Relaxed surfaces of Ta4VGe3 (I4/mcm)

Miller indices refer to the conventional cell with roughly a = 10.1 Å, c = 5.0 Å. A slab's termination, or an adsorbate's site, needn't be the most stable one. Unless it was free, the lattice is the bulk crystal's, which may come from another functional.

A (110) slab with N added as an adsorbate (24 Ge, 1 N, 32 Ta and 8 V atoms, net moment 1.4 μB), relaxed in r2SCAN with the first 34 atoms held:
65
Lattice="7.5452 0 0 -3.322 9.4459 0 0 0 29.1357" pbc="T T F"
Ge 7.088 1.13 6.216
Ge 6.25 3.55 6.209
Ta 1.137 3.058 7.335
Ta 3.895 4.039 7.32
Ta 2.254 8.708 7.339
Ge 3.322 1.208 7.411
Ge 1.767 5.887 7.352
Ta -0.392 7.819 7.383
Ta 0.98 0.252 8.31
Ta -0.721 5.146 8.301
Ta 4.162 6.755 8.347
Ta 5.689 1.996 8.398
V 1.296 7.079 9.75
V 3.771 0.014 9.787
V 2.916 2.345 9.792
Ge 0.35 2.78 9.76
Ge 4.657 4.277 9.767
V 2.1 4.722 9.754
Ge -1.232 7.524 9.795
Ge 3.006 9.025 9.783
Ta 0.983 0.341 11.162
Ta 5.728 2.02 11.197
Ta -0.692 5.072 11.154
Ta 4.092 6.737 11.152
Ge 1.696 5.903 12.02
Ge 3.356 1.18 12.057
Ta 1.18 3.071 12.27
Ta 3.87 4.023 12.288
Ta -0.476 7.793 12.309
Ta 2.209 8.725 12.294
Ge 7.131 1.173 13.316
Ge -1.246 3.55 13.319
Ge -2.075 5.905 13.32
Ge 4.637 8.264 13.316
Ta 2.016 0.697 14.348
Ta 0.36 5.433 14.343
Ta 3.031 6.378 14.317
Ta 4.696 1.661 14.363
Ge 2.525 3.536 14.596
Ge 0.865 8.272 14.618
Ta 0.144 2.693 15.462
Ta 4.907 4.393 15.464
Ta -1.515 7.412 15.462
Ta 3.243 9.122 15.464
Ge 3.8 6.661 16.802
Ge 1.23 0.432 16.857
Ge 5.497 1.975 16.891
V 2.933 2.373 16.886
V 2.142 4.707 16.868
Ge -0.412 5.095 16.862
V 1.249 7.074 16.881
V 0.481 9.443 16.904
Ta 0.174 2.666 18.296
Ta 4.909 4.47 18.3
Ta -1.497 7.275 18.305
Ta 3.202 9.176 18.311
Ta 4.632 1.664 19.326
Ge 2.539 3.572 19.277
Ta 0.431 5.429 19.3
Ta 3.257 6.521 19.298
Ge 0.825 8.243 19.29
Ta 1.721 0.501 19.394
N 4.609 8.137 19.502
Ge -1.248 3.683 20.399
Ge 6.995 1.283 20.585

A (110) slab (24 Ge, 32 Ta and 8 V atoms, net moment 1.8 μB), relaxed in r2SCAN with the first 34 atoms held:
64
Lattice="7.5452 0 0 -3.322 9.4459 0 0 0 29.1357" pbc="T T F"
Ge 7.088 1.13 6.216
Ge 6.25 3.55 6.209
Ta 1.137 3.058 7.335
Ta 3.895 4.039 7.32
Ta 2.254 8.708 7.339
Ge 3.322 1.208 7.411
Ge 1.767 5.887 7.352
Ta -0.392 7.819 7.383
Ta 0.98 0.252 8.31
Ta -0.721 5.146 8.301
Ta 4.162 6.755 8.347
Ta 5.689 1.996 8.398
V 1.296 7.079 9.75
V 3.771 0.014 9.787
V 2.916 2.345 9.792
Ge 0.35 2.78 9.76
Ge 4.657 4.277 9.767
V 2.1 4.722 9.754
Ge -1.232 7.524 9.795
Ge 3.006 9.025 9.783
Ta 0.983 0.341 11.162
Ta 5.728 2.02 11.197
Ta -0.692 5.072 11.154
Ta 4.092 6.737 11.152
Ge 1.696 5.903 12.02
Ge 3.356 1.18 12.057
Ta 1.18 3.071 12.27
Ta 3.87 4.023 12.288
Ta -0.476 7.793 12.309
Ta 2.209 8.725 12.294
Ge 7.131 1.173 13.316
Ge -1.246 3.55 13.319
Ge -2.075 5.905 13.32
Ge 4.637 8.264 13.316
Ta 2.015 0.701 14.347
Ta 0.354 5.444 14.342
Ta 3.037 6.375 14.324
Ta 4.704 1.651 14.364
Ge 2.528 3.543 14.579
Ge 0.866 8.266 14.617
Ta 0.157 2.703 15.439
Ta 4.902 4.382 15.473
Ta -1.529 7.429 15.485
Ta 3.254 9.098 15.483
V 2.968 2.379 16.843
V 2.113 4.708 16.85
Ge 3.793 6.646 16.838
V 3.784 0.003 16.882
Ge 1.229 0.444 16.868
Ge 5.535 1.94 16.875
Ge -0.444 5.14 16.854
V 1.264 7.088 16.887
Ta 0.201 2.724 18.235
Ta 4.896 4.468 18.318
Ta -1.597 7.405 18.29
Ta 3.283 9.023 18.332
Ge 2.559 3.514 19.233
Ta 1.985 0.68 19.317
Ta 4.742 1.665 19.3
Ta 0.313 5.461 19.297
Ta 2.964 6.354 19.251
Ge 0.796 8.283 19.28
Ge -0.371 1.171 20.426
Ge -1.204 3.595 20.41
